Relaxed structures: amorphous In54Sn31Zr15 oxide

A learned potential made each cell by melting and quenching, and DFT then relaxed it at 0 K.

A cell of the glass, with its volume free (In20O64Sn11Zr6), relaxed in r2SCAN+rVV10:
101
Lattice="10.9623 0 0 0 10.9623 0 0 0 10.9623" pbc="T T T"
In 5.358 2.241 0.083
In 4.716 5.625 0.089
O 0.868 6.006 0.39
O 8.026 8.766 0.475
Sn 0.421 4.031 0.589
O 10.741 8.841 0.851
O 2.158 0.243 0.955
O 9.469 4.801 0.968
O 6.518 5.974 1.058
O 7.492 2.818 1.202
O 2.156 3.216 1.184
Sn 1.406 7.767 1.245
O 5.576 0.461 1.282
O 4.951 3.472 1.715
In 9.294 1.73 1.795
O 3.536 5.96 1.839
O 3.178 8.679 1.953
Sn 3.914 10.564 1.995
Sn 9.214 9.017 2.127
O 8.283 10.913 2.152
O 10.808 3.248 2.365
Zr 1.546 1.709 2.528
O 9.295 6.81 2.829
In 6.954 6.883 2.831
In 3.372 4.174 2.95
O 10.864 0.665 3.033
Zr 6.56 3.156 3.017
Sn 9.399 4.706 3.019
O 1.397 7.11 3.076
O 3.179 0.872 3.331
O 7.617 8.747 3.295
Sn 3.476 7.218 3.433
O 5.107 9.836 3.503
O 8.65 2.834 3.645
O 7.417 4.988 3.66
O 10.394 9.116 3.773
Sn 7.01 10.6 3.856
O 1.993 3.065 4.002
O 6.174 1.473 4.09
O 5.334 6.811 4.088
O 5.045 3.834 4.4
In 10.753 7.16 4.409
O 10.498 5.046 4.655
O 2.797 5.565 4.664
Sn 10.536 10.746 4.897
O 8.623 0.482 5.037
O 3.157 8.255 5.135
In 4.74 2.127 5.628
In 4.659 9.528 5.612
O 0.169 1.596 5.74
In 9.115 2.53 5.716
In 1.146 3.977 5.681
In 6.076 5.293 5.679
O 6.695 9.733 5.676
O 1.274 10.17 5.95
O 0.782 7.315 6.156
O 3.816 0.375 6.395
Sn 2.861 6.637 6.36
O 7.652 3.815 6.513
O 2.682 2.676 6.614
O 7.563 6.57 6.606
O 9.828 9.6 6.581
Sn 1.871 0.863 6.885
O 4.783 6.409 6.935
O 6.261 1.151 7.08
O 10.368 3.843 7.084
In 7.985 10.584 7.098
O 5.221 3.601 7.186
O 1.993 5.091 7.393
Zr 0.549 8.886 7.527
In 9.023 5.478 7.644
O 4.894 9.176 7.731
O 8.8 1.546 7.752
O 2.368 7.612 8.044
In 6.376 7.495 8.123
Zr 6.872 2.799 8.213
In 3.49 3.714 8.343
In 4.832 0.31 8.436
O 2.257 10.18 8.518
O 0.93 1.455 8.552
O 10.591 7.054 8.558
Zr 10.224 2.575 8.847
O 7.537 9.322 8.785
O 8.541 3.769 9.146
O 10.626 9.736 9.23
Zr 1.389 6.095 9.306
O 8.025 6.475 9.337
Sn 3.635 8.647 9.276
O 3.954 1.955 9.403
O 0.383 4.223 9.557
O 6.645 1.129 9.699
O 3.126 5.1 9.828
O 5.042 7.3 9.786
In 9.198 8.248 9.768
O 5.942 4.01 9.888
In 1.056 0.042 10.184
O 4.593 10.085 10.285
O 2.097 7.933 10.375
In 7.749 4.844 10.794
In 6.704 10.232 10.76
O 10.498 1.883 10.897

A cell of the glass, with its volume free (In20O64Sn12Zr5), relaxed in r2SCAN+rVV10:
101
Lattice="10.9885 0 0 0 10.9885 0 0 0 10.9885" pbc="T T T"
O 7.671 5.068 0.119
In 4.327 8.08 0.259
In 0.303 1.541 0.39
O 10.031 6.081 0.399
O 6.193 7.028 0.54
In 3.398 2.976 0.751
Sn 10.623 9.155 0.756
Sn 8.164 6.818 1.021
In 8.196 3.408 1.178
Sn 0.842 5.918 1.299
O 4.544 1.291 1.357
O 4.719 4.432 1.367
O 10.14 2.881 1.565
O 1.446 9.753 1.911
O 6.862 0.38 2.02
O 2.019 4.117 1.971
O 2.519 6.838 1.995
O 9.811 10.561 1.973
In 3.083 10.954 2.018
O 4.376 9.132 2.074
O 10.883 7.74 2.249
O 1.313 1.487 2.378
O 8.271 8.201 2.548
O 8.44 5.651 2.712
O 7.04 3.215 2.902
Sn 0.479 3.385 3.044
In 3.671 5.254 3.023
Sn 8.103 10.166 3.038
O 0.053 5.342 3.136
Zr 5.641 1.744 3.296
O 5.413 6.416 3.273
In 1.657 8.31 3.397
In 10.916 0.448 3.656
Sn 9.692 6.965 3.78
Sn 5.018 8.291 3.85
O 4.382 3.271 3.862
O 3.954 0.307 3.951
In 6.954 5.022 4.139
O 8.935 0.496 4.316
O 6.576 9.562 4.264
O 10.738 2.431 4.531
O 3.211 8.289 4.743
O 9.272 8.946 4.834
O 2.726 5.242 4.93
O 1.093 10.248 4.878
O 6.567 1.51 5.012
O 0.474 7.329 4.982
O 8.21 6.691 5.176
In 8.705 2.209 5.497
Zr 2.82 0.103 5.642
O 8.388 4.209 5.606
O 5.715 7.647 5.668
O 2.622 2.019 5.765
Sn 3.853 3.682 5.804
O 5.625 4.873 5.781
Sn 7.501 8.531 5.861
Zr 2.31 6.848 6.435
In 10.715 8.903 6.355
O 4.572 10.296 6.558
In 6.116 0.64 6.814
O 10.179 1.817 7.01
In 8.654 5.723 7.042
O 4.761 2.458 7.235
Zr 5.417 6.311 7.246
O 7.543 10.011 7.212
O 3.634 5.199 7.259
O 1.591 8.65 7.266
O 7.605 1.866 7.628
O 3.922 7.696 7.616
O 7.217 7.337 7.693
O 9.763 7.429 7.684
O 1.231 6.013 7.851
O 10.456 10.126 8.033
O 2.469 10.985 7.964
Sn 10.905 3.181 8.213
O 1.846 3.27 8.233
Sn 4.236 9.619 8.439
O 9.718 4.711 8.485
In 9.156 0.681 8.565
In 6.238 2.993 8.697
O 6.316 5.048 8.663
In 3.25 1.792 8.771
Sn 1.197 9.67 9.036
O 5.055 0.586 9.113
In 2.719 5.068 9.137
In 7.702 8.873 9.145
In 10.712 6.441 9.345
O 5.661 8.998 9.718
O 10.155 2.171 9.751
O 4.221 3.549 9.808
O 3.023 9.379 10.03
O 7.923 10.808 9.971
O 4.092 6.347 10.121
O 0.647 8.101 10.287
O 1.204 5.099 10.501
O 0.174 10.659 10.525
O 2.262 1.639 10.68
O 6.781 2.614 10.726
Zr 5.66 5.163 10.735
O 8.867 8.351 10.823
In 6.238 0.565 10.95

A cell of the glass, with its volume free (In20O64Sn11Zr6), relaxed in r2SCAN+rVV10:
101
Lattice="10.8913 0 0 0 10.8913 0 0 0 10.8913" pbc="T T T"
In 10.329 4.186 0.166
O 4.056 4.728 0.165
O 2.733 7.631 0.217
O 5.742 0.953 0.362
Sn 5.157 3.039 0.487
O 8.603 0.218 0.59
O 10.044 6.191 0.628
O 3.248 2.249 0.737
O 5.692 8.193 0.671
O 0.646 1.319 0.75
Zr 7.033 9.797 1
In 4.256 6.632 1.157
In 3.959 0.175 1.259
O 9.156 2.717 1.319
O 1.122 4.111 1.311
In 8.149 6.794 1.332
In 1.385 8.498 1.636
Sn 10.008 0.815 1.96
O 3.174 9.424 2.25
In 1.804 2.393 2.303
O 5.73 3.101 2.412
O 8.097 8.615 2.4
O 10.887 9.943 2.386
In 0.656 5.594 2.607
O 2.51 6.532 2.583
O 6.004 10.45 2.631
In 7.741 3.395 2.665
O 7.927 5.452 2.919
O 10.816 7.462 2.947
O 5.06 6.516 3.149
O 3.49 0.995 3.218
O 8.737 0.115 3.516
O 0.14 1.72 3.461
O 2.834 3.652 3.617
Zr 9.707 8.916 3.722
Sn 3.422 10.057 4.116
In 4.571 2.65 4.205
O 0.161 4.477 4.212
Sn 3.438 6.651 4.36
In 6.582 5.994 4.47
Zr 6.91 10.405 4.455
O 8.341 2.902 4.567
O 2.392 8.339 4.64
O 5.999 1.283 4.991
O 5.109 9.42 5.001
O 8.081 8.669 5.109
In 9.984 1.122 5.213
O 5.793 4.108 5.252
O 10.588 9.968 5.299
In 1.719 3.577 5.388
In 9.515 4.498 5.51
O 2.308 10.689 5.591
O 2.76 5.434 5.777
O 8.158 5.987 5.821
O 4.998 6.691 5.856
O 8.097 0.409 6.152
O 10.818 7.401 6.242
Zr 7.147 2.359 6.349
O 3.592 2.776 6.251
Sn 1.168 9.087 6.333
O 0.699 1.914 6.402
Sn 8.777 7.631 6.838
O 9.095 2.844 6.862
O 0.29 4.476 6.9
In 4.837 8.618 6.94
Zr 4.769 4.866 7.054
In 2.729 1.054 7.17
O 2.689 8 7.228
In 1.49 6.07 7.445
O 4.516 10.796 7.511
O 6.964 8.496 7.609
O 6.499 3.759 7.676
Sn 10.743 2.854 8.106
O 9.612 9.045 8.079
O 1.508 10.147 8.1
In 8.101 10.413 8.117
O 3.143 4.83 8.287
O 5.902 6.038 8.36
O 7.001 1.296 8.459
O 8.783 6.386 8.519
O 1.789 1.937 8.85
O 9.913 1.136 8.997
O 1.013 7.188 9.045
O 4.523 8.21 8.981
Sn 7.434 4.883 9.117
Sn 5.145 0.526 9.283
O 4.5 2.521 9.377
O 9.129 3.703 9.385
Zr 2.547 8.604 9.358
O 0.81 4.128 9.501
Sn 6.397 7.781 9.588
O 6.562 9.961 9.74
Sn 2.725 3.559 9.84
In 10.081 7.734 9.81
In 0.785 0.275 9.853
In 8.226 1.865 10.21
O 3.382 10.541 10.182
O 8.228 8.322 10.632
O 0.674 9.215 10.613
O 6.946 3.465 10.651
O 6.894 6.045 10.711

A cell of the glass, with its volume free (In20O64Sn12Zr5), relaxed in r2SCAN+rVV10:
101
Lattice="10.8974 0 0 0 10.8974 0 0 0 10.8974" pbc="T T T"
Sn 4.272 10.397 0.02
Zr 9.463 0.536 0.389
In 4.366 3.577 0.513
O 0.549 3.809 0.649
O 3.032 8.781 0.557
In 9.305 4.059 0.786
O 5.899 7.567 0.853
In 1.454 1.874 1.036
O 8.749 7.92 1.059
O 3.029 0.479 1.367
O 8.743 2.162 1.418
Sn 7.11 9.036 1.549
In 3.98 7.042 1.586
O 5.522 10.314 1.572
O 7.575 5.039 1.678
O 0.089 0.57 1.923
O 4.753 5.144 1.919
O 2.83 3.114 2.047
Sn 10.48 7.314 2.005
O 5.669 2.605 2.052
O 1.605 6.744 2.062
O 10.205 5.349 2.236
O 8.56 10.491 2.269
In 2.328 9.55 2.449
In 1.452 4.698 2.639
O 0.357 9.007 2.918
In 7.522 1.462 3.011
In 4.082 1.566 3.028
Sn 6.213 4.409 3.024
O 3.716 8.163 3.336
O 6.735 8.702 3.517
Sn 10.167 10.601 3.62
O 7.766 3.391 3.887
O 0.005 3.632 3.88
O 9.322 6.978 3.859
O 3.359 10.669 3.939
Zr 9.21 4.858 4.053
O 5.851 0.894 4.272
O 2.807 5.283 4.254
O 6.937 5.896 4.359
O 8.799 0.828 4.625
In 5.192 9.684 4.638
O 0.615 0.702 4.784
O 3.026 2.203 4.79
O 5.249 3.859 4.853
Sn 7.922 7.929 4.921
In 2.897 7.27 5.051
O 9.511 9.269 5.242
Sn 2.421 0.439 5.67
In 0.033 2.586 5.682
Sn 3.209 3.977 5.71
O 1.016 6.868 5.803
O 9.504 4.785 5.977
O 4.555 8.231 6.021
O 2.111 9.368 5.982
In 5.73 1.988 6.091
Sn 6.198 5.265 6.122
O 6.955 9.429 6.076
Zr 8.729 0.014 6.588
O 1.412 3.88 6.572
O 4.253 0.215 6.681
O 4.249 5.556 6.735
O 7.28 6.893 6.672
In 0.268 8.58 6.672
O 9.485 1.94 6.974
O 6.964 3.771 7.11
O 4.273 3.029 7.216
In 0.15 5.574 7.191
O 7.045 1.105 7.431
O 1.76 1.237 7.44
O 10.466 10.379 7.399
In 3.572 9.179 7.71
Sn 6.523 8.306 7.935
O 10.113 7.352 8.089
Zr 8.511 3.19 8.322
O 8.11 9.644 8.316
In 3.657 1.581 8.502
O 10.314 4.08 8.511
O 1.699 8.617 8.53
O 4.706 7.449 8.583
O 1.896 5.534 8.659
Sn 3.931 5.632 8.824
In 0.891 10.793 8.933
O 5.468 9.744 9.038
Sn 6.904 0.284 9.291
O 7.48 7.338 9.441
O 2.992 10.696 9.392
In 1.093 3.635 9.504
O 8.454 1.555 9.635
O 5.353 4.616 9.807
Zr 9.313 8.226 9.757
O 2.92 2.848 10.049
O 8.193 4.437 9.97
O 5.247 1.236 10.078
O 0.308 1.515 10.183
In 1.751 7.366 10.188
O 10.436 9.851 10.291
O 3.272 6.056 10.732
In 6.815 5.893 10.793
O 10.75 7.102 10.829
O 7.783 10.161 10.818

A cell of the glass, with its volume free (In20O64Sn11Zr6), relaxed in r2SCAN+rVV10:
101
Lattice="11.0378 0 0 0 11.0378 0 0 0 11.0378" pbc="T T T"
Sn 3.414 3.149 0.257
In 5.326 6.073 0.297
O 7.258 11.035 0.29
Zr 2.731 8.405 0.567
O 4.47 9.947 0.559
Zr 9.219 3.881 0.652
O 10.122 5.789 0.812
O 7.306 6.215 0.828
O 0.481 8.672 0.873
O 2.682 1.487 1.092
O 1.718 3.865 1.168
O 7.289 3.316 1.283
O 1.862 6.533 1.258
O 4.481 4.42 1.472
O 8.782 8.447 1.49
Sn 10.088 9.968 1.777
In 7.282 1.223 1.921
O 10.174 2.738 1.88
O 4.261 7.285 1.866
O 5.259 1.817 2.027
Sn 3.964 0.241 2.062
O 2.676 9.662 2.296
In 0.048 6.99 2.354
O 0.298 0.425 2.546
Zr 1.211 2.441 2.541
In 7.624 7.045 2.723
In 3.045 5.539 2.828
Sn 6.016 3.669 2.86
O 8.609 11.028 2.974
O 5.327 10.359 3.269
O 6.268 5.559 3.359
O 10.936 8.939 3.471
O 2.668 0.92 3.639
O 9.428 6.57 3.627
In 4.421 8.511 3.56
O 2.573 3.63 3.719
O 7.628 2.569 3.769
Sn 1.382 10.331 3.915
In 9.668 1.6 4.021
O 1.306 6.184 4.027
O 0.141 2.981 4.234
O 6.554 8.108 4.214
O 3.937 6.668 4.592
In 7.045 10.203 4.64
O 5.209 3.326 4.669
O 2.598 9.028 4.8
In 3.66 2.015 5.119
In 9.792 7.953 5.098
O 0.201 0.3 5.209
O 6.144 0.92 5.431
In 5.819 6.255 5.414
In 1.133 4.217 5.522
Sn 2.191 7.217 5.637
O 8.898 9.747 5.582
Zr 7.057 2.758 5.864
O 8.87 1.588 5.965
O 7.125 4.787 5.982
O 0.334 7.566 6.387
O 3.557 0.294 6.464
O 2.429 2.854 6.607
O 6.335 9.694 6.618
O 2.205 5.518 6.719
Sn 10.059 0.034 6.81
O 8.837 7.202 6.855
O 10.61 4.592 7.086
O 3.167 8.057 7.198
Sn 5.407 0.316 7.252
O 5.305 2.434 7.31
O 6.252 7.15 7.336
O 4.65 5.148 7.513
Sn 7.617 8.606 7.675
In 2.64 9.952 7.814
O 0.572 10.162 7.822
O 7.728 3.22 7.888
Sn 10.455 6.503 7.93
Zr 3.69 3.533 7.994
In 6.97 5.349 8.064
O 8.834 10.161 8.173
O 10.181 1.427 8.328
Zr 9.71 3.352 8.448
In 3.193 6.487 8.502
O 4.525 10.279 8.732
O 6.66 0.644 8.923
O 8.886 5.496 9.096
O 1.074 6.541 9.128
O 9.852 7.974 9.263
In 6.455 2.697 9.599
In 8.712 0.504 9.742
O 2.778 4.371 9.738
O 7.036 8.564 9.687
O 4.392 2.297 9.801
O 6.001 4.719 9.839
In 0.177 9.422 9.777
O 2.224 9.315 9.885
O 8.48 2.555 10.238
O 10.697 3.748 10.166
Sn 5.851 10.126 10.199
O 3.931 7.186 10.301
In 8.685 7.23 10.739
In 0.99 5.267 10.757
O 10.158 10.793 10.979

A cell of the glass, with its volume free (In20O64Sn12Zr5), relaxed in r2SCAN+rVV10:
101
Lattice="11.0052 0 0 0 11.0052 0 0 0 11.0052" pbc="T T T"
O 3.715 8.488 0.125
Sn 6.756 1.746 0.293
O 3.042 2.882 0.348
O 9.265 7.76 0.421
O 0.851 8.756 0.412
O 5.89 6.628 0.523
O 8.158 5.277 0.772
Zr 5.086 10.019 0.823
O 5.973 3.562 0.913
O 3.115 5.521 0.88
In 10.327 2.113 0.985
O 7.082 9.264 1.12
O 9.567 10.521 1.337
In 2.27 1.335 1.522
O 8.303 2.191 1.543
Sn 4.156 3.954 1.622
Sn 4.218 7.124 1.584
In 7.591 7.268 1.698
Sn 1.3 5.899 1.841
O 3.457 10.8 1.879
O 6.215 0.601 2.023
Zr 10.723 8.894 1.974
O 10.081 3.954 2.397
Sn 8.065 4.055 2.365
O 4.861 8.771 2.525
O 10.746 6.868 2.581
In 7.942 10.481 2.738
O 0.677 1.862 2.761
O 4.84 5.459 2.805
O 2.483 7.298 2.774
O 3.853 2.545 3.009
O 8.826 8.569 3.183
O 0.944 9.837 3.243
O 1.709 4.635 3.378
O 7.827 5.866 3.366
O 6.679 3.513 3.748
In 3.151 9.749 3.658
In 5.73 1.498 3.925
Sn 0.075 3.514 4.088
In 9.507 6.907 4.357
O 7.637 0.623 4.479
Sn 6.002 5.419 4.494
In 0.47 0.343 4.576
O 6.011 7.364 4.607
O 10.066 1.911 4.818
In 3.212 3.536 4.771
O 5.028 10.654 4.822
In 2.241 6.808 4.881
O 2.446 0.313 5.002
O 10.227 5.003 5.114
O 3.378 8.444 5.297
O 4.094 5.284 5.426
O 0.304 7.516 5.409
O 1.425 2.881 5.499
O 4.789 2.424 5.637
Zr 5.389 8.827 5.738
O 10.076 10.441 5.962
Sn 8.797 1.06 6.095
O 6.723 5.089 6.328
O 9.062 7.062 6.531
O 7.246 8.791 6.535
In 3.747 0.638 6.556
O 1.824 5.674 6.607
Sn 10.868 6.062 6.846
O 8.082 2.713 6.995
In 6.083 3.307 7.231
Zr 9.13 9.104 7.32
O 4.606 9.952 7.496
O 8.029 10.949 7.546
In 1.077 2.929 7.567
In 7.181 6.76 7.563
O 5.068 7.32 7.604
In 3.681 5.549 7.684
O 10.558 4.363 7.88
O 5.16 1.588 8.018
O 10.433 1.657 8.084
O 2.318 1.15 8.172
O 2.81 3.733 8.248
O 10.747 7.116 8.638
In 6.278 10.952 8.62
Sn 9.11 3.171 8.719
O 5.222 4.493 8.794
O 8.011 8.348 8.947
O 2.079 9.359 8.926
O 8.159 5.379 8.953
Sn 4.039 8.579 8.985
O 2.932 6.869 9.133
O 10.132 9.842 9.1
In 0.774 0.088 9.152
In 3.749 2.335 9.448
O 7.306 2.895 9.679
Sn 1.251 7.704 9.814
O 5.608 9.449 9.864
O 7.663 0.266 10.299
In 6.558 4.961 10.332
In 9.712 5.819 10.367
O 10.026 3.566 10.457
Zr 8.623 9.478 10.484
O 4.979 0.955 10.659
O 0.819 1.053 11.003
O 0.689 6.007 10.952
